Relaxed crystal structures

Zn2InPN4 (Pmn21), relaxed in r2SCAN:
{"group": "Pmn2_1", "cell": {"a": 6.389, "b": 5.513, "c": 5.226}, "sites": [["Zn", "4b", 0.2477, 0.1694, 0], ["In", "2a", 0, 0.3476, 0.4986], ["P", "2a", 0, 0.6806, 0.0015], ["N", "2a", 0, 0.3912, 0.9101], ["N", "2a", 0, 0.6958, 0.3169], ["N", "4b", 0.2095, 0.8222, 0.8866]]}

BaZnOS (Cmcm), relaxed in r2SCAN:
{"group": "Cmcm", "cell": {"a": 3.954, "b": 12.906, "c": 6.124}, "sites": [["Ba", "4c", 0, 0.3925, 0.25], ["Zn", "4c", 0, 0.0971, 0.25], ["O", "4a", 0, 0, 0], ["S", "4c", 0, 0.6918, 0.25]]}

CdZn4Te4S (Imm2), relaxed in r2SCAN:
{"group": "Imm2", "cell": {"a": 4.298, "b": 21.306, "c": 6.07}, "sites": [["Cd", "2a", 0, 0, 0], ["Zn", "4d", 0, 0.2029, 0.054], ["Zn", "4d", 0, 0.4077, 0.0526], ["Te", "4d", 0, 0.1008, 0.3016], ["Te", "4d", 0, 0.3043, 0.302], ["S", "2b", 0, 0.5, 0.2632]]}

CdZn4Te4S (I-4), relaxed in r2SCAN:
{"group": "I-4", "cell": {"a": 9.554, "c": 6.054}, "sites": [["Cd", "2a", 0, 0, 0], ["Zn", "8g", 0.1818, 0.408, 0.9754], ["Te", "8g", 0.1074, 0.2147, 0.2661], ["S", "2d", 0, 0.5, 0.75]]}
